Relaxed structures: Ti3Nb3Ge4

In Ti3Nb3Ge4, one Ge atom in 12 (site 1 of 3) was replaced by Al or Si. All runs used one cell of 30 atoms, in which the atoms and the lattice relaxed.

Ti3Nb3Ge4 (C2), relaxed in HSEsol:
{"group": "C2", "cell": {"a": 9.498, "b": 9.557, "c": 3.471, "beta": 90.02}, "sites": [["Ge", "2b", 0, 0.5459, 0.5], ["Ge", "2b", 0, 0.8045, 0.5], ["Ge", "4c", 0.1325, 0.1694, 0.4998], ["Nb", "2a", 0, 0.3433, 0], ["Nb", "4c", 0.2495, 0.4219, 0.4999], ["Ti", "2a", 0, 0.0024, 0], ["Ti", "4c", 0.1701, 0.6725, 0.0001]]}

Al substituting for Ge (site 1 of 3) in Ti3Nb3Ge4 (C2), 1 in 12, relaxed in r2SCAN:
30
Lattice="3.4913 4.8288 -4.8437 -3.4913 -4.8288 -4.8437 -6.9813 4.8279 -4.8437" pbc="T T T"
Ti -6.978 4.828 -14.484
Ge -5.228 3.55 -12.891
Nb -6.976 4.828 -11.197
Nb -3.496 4.828 -11.197
Nb -5.236 2.421 -10.45
Nb -1.742 2.423 -10.445
Nb -5.235 7.235 -10.45
Ti -3.491 0 -9.678
Ti -6.985 0 -9.641
Ge -5.236 4.828 -9.215
Ge -1.74 4.823 -9.242
Ge -5.243 -1.274 -8.046
Ge -1.745 -1.279 -8.043
Ge -8.735 1.277 -8.047
Ge -5.237 1.278 -8.043
Ge -1.738 1.273 -8.046
Ti -6.991 3.16 -8.038
Ti -3.484 3.157 -8.044
Ti 0.001 3.193 -8
Ti -3.481 6.496 -8.038
Al -5.236 4.828 -6.756
Ge -1.784 4.826 -6.736
Nb -3.491 0 -6.366
Nb -1.747 -2.391 -5.593
Nb -5.234 2.391 -5.593
Nb -1.749 2.406 -5.601
Ge -1.75 0.005 -4.398
Ti -3.491 1.635 -3.157
Ti -0.007 1.671 -3.2
Ge -1.706 0.002 -1.892

Al substituting for Ge (site 1 of 3) in Ti3Nb3Ge4 (C2), 1 in 12, relaxed in PBEsol:
30
Lattice="3.4491 4.8067 -4.8199 -3.4491 -4.8067 -4.8199 -6.8959 4.805 -4.8199" pbc="T T T"
Ti -6.894 4.803 -14.409
Ge -5.163 3.53 -12.828
Nb -6.891 4.804 -11.146
Nb -3.452 4.806 -11.146
Nb -5.173 2.409 -10.399
Nb -1.719 2.411 -10.394
Nb -5.171 7.202 -10.399
Ti -6.899 0.001 -9.589
Ti -3.448 -0.001 -9.629
Ge -5.172 4.805 -9.174
Ge -1.718 4.799 -9.199
Ge -5.18 -1.272 -8.007
Ge -1.724 -1.278 -8.004
Ge -8.63 1.274 -8.008
Ge -5.172 1.277 -8.004
Ge -1.716 1.271 -8.007
Ti -6.907 3.146 -8
Ti -3.44 3.144 -8.006
Ti 0.001 3.18 -7.959
Ti -3.437 6.465 -8
Al -5.172 4.805 -6.717
Ge -1.764 4.804 -6.697
Nb -3.448 -0.001 -6.339
Nb -1.727 -2.378 -5.565
Nb -5.17 2.377 -5.565
Nb -1.728 2.395 -5.574
Ge -1.73 0.006 -4.379
Ti -0.007 1.662 -3.186
Ti -3.449 1.626 -3.139
Ge -1.684 0.002 -1.877

Al substituting for Ge (site 1 of 3) in Ti3Nb3Ge4 (C2), 1 in 12, relaxed in HSE06:
30
Lattice="3.4812 4.8066 -4.8225 -3.4812 -4.8066 -4.8225 -6.961 4.8057 -4.8225" pbc="T T T"
Ti -6.958 4.806 -14.419
Ge -5.212 3.532 -12.833
Nb -6.956 4.806 -11.15
Nb -3.485 4.805 -11.15
Nb -5.221 2.408 -10.402
Nb -1.737 2.409 -10.398
Nb -5.22 7.204 -10.402
Ti -6.964 -0.001 -9.596
Ti -3.481 0 -9.636
Ge -5.221 4.806 -9.179
Ge -1.735 4.8 -9.206
Ge -5.228 -1.269 -8.009
Ge -1.739 -1.275 -8.005
Ge -8.71 1.273 -8.01
Ge -5.222 1.274 -8.005
Ge -1.734 1.269 -8.009
Ti -6.971 3.147 -8.004
Ti -3.474 3.143 -8.01
Ti 0.001 3.179 -7.966
Ti -3.47 6.465 -8.004
Al -5.221 4.806 -6.724
Ge -1.779 4.804 -6.707
Nb -3.481 0 -6.341
Nb -1.742 -2.382 -5.566
Nb -5.219 2.381 -5.566
Nb -1.744 2.397 -5.575
Ge -1.746 0.006 -4.383
Ti -0.007 1.663 -3.188
Ti -3.481 1.627 -3.144
Ge -1.701 0.002 -1.884

Al substituting for Ge (site 1 of 3) in Ti3Nb3Ge4 (C2), 1 in 12, relaxed in HSEsol:
30
Lattice="3.4484 4.7765 -4.7925 -3.4484 -4.7765 -4.7925 -6.8954 4.7754 -4.7925" pbc="T T T"
Ti -6.894 4.775 -14.328
Ge -5.163 3.511 -12.754
Nb -6.891 4.776 -11.081
Nb -3.451 4.776 -11.081
Nb -5.172 2.393 -10.338
Nb -1.72 2.394 -10.333
Nb -5.171 7.159 -10.338
Ti -3.448 0 -9.577
Ti -6.898 -0.001 -9.536
Ge -5.171 4.776 -9.121
Ge -1.718 4.77 -9.145
Ge -5.179 -1.261 -7.961
Ge -1.723 -1.266 -7.957
Ge -8.628 1.264 -7.962
Ge -5.172 1.266 -7.957
Ge -1.717 1.26 -7.961
Ti -6.906 3.126 -7.956
Ti -3.44 3.123 -7.961
Ti -3.437 6.425 -7.956
Ti 0.001 3.159 -7.916
Al -5.171 4.776 -6.682
Ge -1.764 4.774 -6.666
Nb -3.448 0 -6.301
Nb -1.726 -2.366 -5.531
Nb -5.17 2.365 -5.531
Nb -1.727 2.382 -5.541
Ge -1.73 0.006 -4.353
Ti -0.007 1.653 -3.169
Ti -3.448 1.616 -3.123
Ge -1.684 0.002 -1.873

Si substituting for Ge (site 1 of 3) in Ti3Nb3Ge4 (C2), 1 in 12, relaxed in r2SCAN:
30
Lattice="3.5064 4.7947 -4.8269 -3.5064 -4.7947 -4.8269 -7.0149 4.7962 -4.8269" pbc="T T T"
Ge -5.264 3.524 -12.846
Nb -7.008 4.797 -11.161
Nb -3.514 4.795 -11.161
Nb -8.766 2.381 -10.421
Nb -5.26 2.409 -10.408
Nb -1.756 2.409 -10.411
Nb -5.263 7.183 -10.408
Ti -10.503 0.003 -9.653
Ti -3.507 0.001 -9.631
Ge -5.261 4.796 -9.181
Ge -1.756 4.805 -9.212
Ge -5.261 -1.27 -8.023
Ge -1.748 -1.265 -8.022
Ge -8.765 1.273 -8.019
Ge -5.266 1.266 -8.022
Ge -1.754 1.271 -8.023
Ti -7.005 3.173 -7.966
Ti -3.517 3.172 -7.97
Ti -0.002 3.163 -7.99
Ti -3.518 6.419 -7.966
Si -5.261 4.796 -6.731
Ge -1.753 4.796 -6.713
Nb -3.507 0.001 -6.343
Nb -5.263 2.416 -5.594
Nb -1.752 2.387 -5.584
Ti -3.527 4.795 -4.826
Ge -1.752 -0.009 -4.385
Ti -3.506 1.633 -3.163
Ti 0.009 1.624 -3.143
Ge -1.755 0 -1.886

Si substituting for Ge (site 1 of 3) in Ti3Nb3Ge4 (C2), 1 in 12, relaxed in PBEsol:
30
Lattice="3.4591 4.775 -4.8062 -3.4591 -4.775 -4.8062 -6.92 4.7763 -4.8062" pbc="T T T"
Ge -5.193 3.504 -12.792
Nb -6.914 4.777 -11.119
Nb -3.467 4.775 -11.119
Nb -8.648 2.373 -10.377
Nb -5.188 2.399 -10.364
Nb -1.732 2.398 -10.367
Nb -5.192 7.154 -10.364
Ti -10.362 0.003 -9.609
Ti -6.937 0 -9.609
Ti -3.46 0 -9.587
Ge -1.732 4.784 -9.176
Ge -5.19 4.776 -9.147
Ge -5.19 -1.27 -7.989
Ge -1.725 -1.265 -7.988
Ge -8.647 1.273 -7.985
Ge -5.195 1.266 -7.988
Ge -1.73 1.271 -7.989
Ti -0.001 3.152 -7.954
Ti -6.911 3.162 -7.931
Ti -3.468 3.16 -7.935
Ti -3.469 6.39 -7.931
Si -5.19 4.776 -6.697
Ge -1.729 4.776 -6.679
Nb -3.46 0 -6.32
Nb -5.192 2.404 -5.57
Nb -1.728 2.378 -5.56
Ge -1.728 -0.008 -4.37
Ti -3.459 1.623 -3.148
Ti 0.008 1.616 -3.129
Ge -1.732 0 -1.873

Si substituting for Ge (site 1 of 3) in Ti3Nb3Ge4 (C2), 1 in 12, relaxed in HSE06:
30
Lattice="3.498 4.7715 -4.804 -3.498 -4.7715 -4.804 -6.9988 4.7735 -4.804" pbc="T T T"
Ge -5.252 3.506 -12.784
Nb -6.993 4.775 -11.11
Nb -3.506 4.772 -11.11
Nb -8.746 2.368 -10.371
Nb -5.248 2.396 -10.357
Nb -1.752 2.395 -10.36
Nb -5.251 7.151 -10.357
Ti -10.479 0.003 -9.606
Ti -7.016 0 -9.606
Ti -3.499 0.001 -9.584
Ge -1.752 4.782 -9.172
Ge -5.249 4.773 -9.143
Ge -5.248 -1.265 -7.983
Ge -1.744 -1.26 -7.982
Ge -8.745 1.269 -7.98
Ge -5.253 1.262 -7.982
Ge -1.75 1.266 -7.983
Ti -0.002 3.147 -7.953
Ti -6.989 3.158 -7.93
Ti -3.508 3.157 -7.934
Ti -3.51 6.388 -7.93
Si -5.249 4.773 -6.697
Ge -1.749 4.773 -6.681
Nb -3.499 0.001 -6.314
Nb -5.251 2.407 -5.567
Nb -1.748 2.378 -5.556
Ge -1.748 -0.009 -4.368
Ti -3.498 1.626 -3.149
Ti 0.009 1.616 -3.13
Ge -1.751 0 -1.877

Si substituting for Ge (site 1 of 3) in Ti3Nb3Ge4 (C2), 1 in 12, relaxed in HSEsol:
30
Lattice="3.4654 4.7414 -4.7743 -3.4654 -4.7414 -4.7743 -6.9334 4.7434 -4.7743" pbc="T T T"
Ge -5.203 3.485 -12.706
Nb -6.928 4.744 -11.041
Nb -3.473 4.742 -11.041
Nb -8.665 2.355 -10.306
Nb -5.199 2.38 -10.294
Nb -1.735 2.379 -10.297
Nb -5.202 7.106 -10.294
Ti -10.382 0.003 -9.545
Ti -6.949 0 -9.545
Ti -3.466 0.001 -9.526
Ge -5.2 4.743 -9.084
Ge -1.735 4.751 -9.112
Ge -5.199 -1.256 -7.935
Ge -1.728 -1.252 -7.934
Ge -8.663 1.26 -7.931
Ge -5.204 1.254 -7.934
Ge -1.733 1.257 -7.935
Ti -6.924 3.138 -7.882
Ti -3.475 3.136 -7.886
Ti -0.002 3.128 -7.903
Ti -3.476 6.348 -7.882
Si -5.2 4.743 -6.656
Ge -1.733 4.743 -6.64
Nb -3.466 0.001 -6.275
Nb -5.201 2.39 -5.532
Nb -1.732 2.363 -5.522
Ge -1.732 -0.008 -4.338
Ti -3.465 1.615 -3.129
Ti 0.008 1.606 -3.111
Ge -1.734 0 -1.866
